Relaxed point defects in NaLiO2 (P63/mmc)

Each is one defect in a periodic cell, named by the atoms that it adds and removes. Nearby atoms may have rearranged, and its site needn't be the most stable one. Unless it was free, the lattice is the bulk crystal's, which may come from another functional.

One interstitial H atom (HLi18Na18O36, charge +1), loosely relaxed in r2SCAN:
73
Lattice="-9.8229 0 0 -4.9115 -8.5069 0 -4.9115 2.8356 8.6517" pbc="T T T"
Na -13.077 -5.684 0.015
Na -9.83 -5.67 0.023
Na -6.54 -5.749 0.017
Na -4.881 -2.912 0.042
Na -9.798 -0.005 0.019
Na -6.545 -0.006 0.018
Na -3.279 -0.004 0.014
Na -11.451 -2.866 0.052
Na -8.217 -2.886 0.053
O -13.086 -7.568 1.42
O -9.822 -7.566 1.405
O -6.543 -7.587 1.428
O -8.168 -4.755 1.372
O -4.917 -4.76 1.389
O -11.456 -4.74 1.419
O -9.818 -1.897 1.402
O -6.544 -1.896 1.367
O -3.273 -1.901 1.389
Li -14.707 -6.62 2.148
Li -8.202 -6.62 2.137
Li -6.544 -3.737 2.088
Li -11.452 -6.615 2.175
Li -13.068 -3.769 2.172
Li -9.848 -3.763 2.18
Li -11.455 -0.935 2.155
Li -8.183 -0.935 2.164
Li -4.899 -0.936 2.15
O -16.362 -7.475 2.945
O -14.681 -4.66 2.9
O -11.45 -4.72 2.939
O -8.239 -4.649 2.881
O -13.071 -1.851 2.908
O -6.54 -1.869 2.889
O -9.833 -1.845 2.921
O -8.181 0.957 2.942
O -4.897 0.954 2.927
Na -6.573 -5.445 4.065
Na -13.09 -5.655 4.301
Na -9.785 -5.673 4.311
Na -11.444 -2.839 4.321
Na -8.194 -2.77 4.292
Na -4.875 -2.76 4.281
Na -13.048 0.03 4.316
Na -9.848 0.021 4.322
Na -6.531 0.01 4.297
O -17.585 -6.498 5.743
O -13.091 -3.789 5.718
O -9.788 -3.813 5.721
O -6.533 -3.67 5.697
O -8.205 -0.882 5.733
O -4.862 -0.878 5.729
O -11.456 -6.61 5.756
H -16.167 -6.357 5.813
O -15.081 -6.406 5.759
O -11.438 -0.996 5.776
Li -11.442 -4.727 6.486
Li -8.152 -4.646 6.468
Li -14.735 -4.534 6.454
Li -13.101 -1.929 6.504
Li -9.794 -1.94 6.504
Li -6.536 -1.855 6.48
Li -8.063 0.862 6.584
Li -4.977 0.894 6.571
Li -11.536 0.642 6.706
O -16.361 -3.814 7.216
O -13.104 -3.819 7.242
O -9.79 -3.824 7.244
O -14.735 -0.967 7.248
O -9.842 1.739 7.18
O -13.076 1.803 7.19
O -11.46 -1.092 7.299
O -8.161 -0.977 7.252
O -6.538 1.868 7.282

One interstitial H atom (HLi18Na18O36, charge -1), loosely relaxed in r2SCAN:
73
Lattice="-9.8229 0 0 -4.9115 -8.5069 0 -4.9115 2.8356 8.6517" pbc="T T T"
Na -9.819 -5.71 0.001
Na -4.905 -2.81 0.047
Na -6.535 -0.019 0.052
Na -3.285 -0.019 0.053
O -13.085 -7.575 1.34
O -6.558 -7.576 1.34
O -4.909 -4.712 1.34
O -11.459 -4.732 1.396
O -8.185 -4.733 1.394
O -9.822 -1.9 1.39
O -9.823 -7.554 1.504
O -6.564 -1.907 1.499
O -3.259 -1.906 1.5
Li -9.823 -3.799 2.149
Li -14.735 -6.635 2.224
Li -11.459 -6.635 2.173
Li -8.188 -6.637 2.173
Li -13.1 -3.788 2.17
Li -6.545 -3.789 2.17
Li -11.466 -0.965 2.168
Li -8.181 -0.964 2.17
Li -4.913 -0.957 2.168
O -11.449 -4.741 2.918
O -8.196 -4.743 2.916
O -4.911 -4.723 2.86
O -9.824 -1.933 2.911
O -8.17 0.913 2.86
O -1.657 0.91 2.859
O -13.078 -1.922 3.022
O -6.569 -1.924 3.021
O -4.911 0.945 3.025
Na -13.097 -5.688 4.283
Na -6.551 -5.69 4.284
Na -9.824 -0.044 4.274
Na -9.823 -5.683 4.353
Na -14.734 -2.881 4.369
Na -11.452 -2.866 4.352
Na -8.194 -2.868 4.352
Na -13.07 -0.008 4.365
Na -6.571 -0.01 4.367
O -14.733 -6.664 5.279
O -13.086 -3.793 5.743
O -9.823 -3.806 5.72
O -6.555 -3.797 5.742
O -11.465 -0.993 5.738
O -8.181 -0.993 5.738
O -6.536 1.876 5.741
O -3.284 1.873 5.74
O -14.733 -0.965 5.763
H -9.822 1.881 6.414
Li -14.731 -4.826 6.527
Li -11.478 -4.751 6.506
Li -8.162 -4.752 6.505
Li -13.092 -1.904 6.504
Li -9.82 -1.878 6.506
Li -6.549 -1.904 6.502
Li -4.909 0.937 6.503
Li -11.369 0.981 6.497
Li -8.273 0.983 6.492
O -9.819 -3.784 7.239
O -16.38 -3.771 7.263
O -13.081 -3.772 7.264
O -14.731 -0.952 7.287
O -11.458 -0.961 7.259
O -8.183 -0.959 7.259
O -13.111 1.887 7.261
O -6.53 1.89 7.262
O -9.822 1.909 7.636
Na -9.82 -5.67 8.641
Na -11.449 -2.846 8.644
Na -8.189 -2.842 8.645
Na -13.064 0.006 8.648
Na -6.573 0.008 8.646

One interstitial H atom (HLi18Na18O36, atomic moments summing to 0.9 μB), relaxed in r2SCAN:
73
Lattice="-9.8229 0 0 -4.9115 -8.5069 0 -4.9115 2.8356 8.6517" pbc="T T T"
Na -9.821 -5.701 0.009
Na -8.175 -2.841 0.004
Na -1.65 -2.836 0.009
Na -9.824 -0.007 0
Na -11.472 -8.485 0.064
Na -4.905 -2.863 0.057
Na -3.272 -0.009 0.073
O -13.097 -7.569 1.36
O -6.547 -7.577 1.388
O -11.453 -4.735 1.4
O -8.179 -4.734 1.396
O -4.903 -4.736 1.367
O -9.815 -1.904 1.395
O -9.823 -7.554 1.485
O -6.559 -1.911 1.46
O -3.253 -1.911 1.481
Li -14.715 -6.622 2.197
Li -11.455 -6.625 2.177
Li -8.195 -6.618 2.179
Li -13.087 -3.791 2.174
Li -9.818 -3.796 2.158
Li -6.544 -3.793 2.167
Li -11.452 -0.97 2.179
Li -8.181 -0.956 2.164
Li -4.9 -0.952 2.166
O -11.446 -4.735 2.921
O -8.19 -4.732 2.917
O -4.907 -4.717 2.883
O -9.818 -1.919 2.915
O -11.476 0.922 2.897
O -8.169 0.921 2.878
O -13.078 -1.91 2.997
O -6.557 -1.909 2.973
O -4.9 0.943 3.002
Na -13.078 -5.677 4.273
Na -9.819 -5.681 4.341
Na -6.56 -5.666 4.274
Na -14.732 -2.861 4.349
Na -11.451 -2.862 4.342
Na -8.183 -2.854 4.341
Na -13.085 -0.016 4.347
Na -9.807 -0.05 4.276
Na -6.556 -0.011 4.345
O -14.736 -6.642 5.332
O -13.09 -3.793 5.745
O -9.821 -3.801 5.727
O -6.55 -3.79 5.736
O -11.461 -0.973 5.737
O -8.18 -0.97 5.735
O -4.909 -0.96 5.749
O -6.544 1.877 5.742
O -3.281 1.873 5.74
Li -14.727 -4.747 6.506
Li -11.469 -4.745 6.5
Li -8.17 -4.742 6.502
Li -13.098 -1.91 6.499
Li -9.817 -1.896 6.498
Li -6.547 -1.904 6.501
Li -11.486 0.905 6.505
Li -8.202 0.936 6.493
Li -4.917 0.923 6.496
H -9.925 1.848 6.453
O -9.818 -3.796 7.247
O -16.37 -3.781 7.257
O -13.087 -3.79 7.263
O -14.728 -0.957 7.271
O -11.461 -0.97 7.255
O -8.177 -0.96 7.256
O -13.107 1.878 7.254
O -6.544 1.881 7.257
O -9.835 1.882 7.634
Na -18.006 -2.847 8.648
Na -11.449 -2.85 8.65
